Relaxed surfaces of GaAlAs2 (P-4m2)

Miller indices refer to the conventional cell with roughly a = 4.0 Å, c = 5.7 Å. A slab's termination, or an adsorbate's site, needn't be the most stable one. Unless it was free, the lattice is the bulk crystal's, which may come from another functional.

A (210) slab (7 Al, 14 As and 7 Ga atoms), relaxed in r2SCAN with the first 12 atoms held:
28
Lattice="5.6688 0 0 0 8.9734 0 0 0 27.4002" pbc="T T F"
As 1.421 0 11.457
Al 2.834 4.487 11.457
As 4.248 2.692 12.354
Ga 0 7.179 12.354
Al 2.834 0.897 13.251
As 1.421 5.384 13.251
Ga 0 3.589 14.149
As 4.248 8.076 14.149
As 1.421 1.795 15.046
Al 2.834 6.281 15.046
Ga 0 0 15.943
As 4.248 4.487 15.943
As 1.678 7.021 7.746
Ga 0.047 8.593 8.148
As 4.114 1.159 8.69
Ga 0.462 5.506 9.248
As 1.624 3.472 9.533
Al 2.898 8.169 9.648
Ga 0.037 1.889 10.549
As 4.245 6.3 10.552
Al 2.847 2.602 16.874
As 1.454 7.171 16.866
Ga 0.092 5.283 17.736
As 4.464 1.039 17.858
Al 3.351 7.965 18.183
As 1.302 3.339 18.728
Al 2.912 4.963 19.008
As 4.552 6.448 19.664
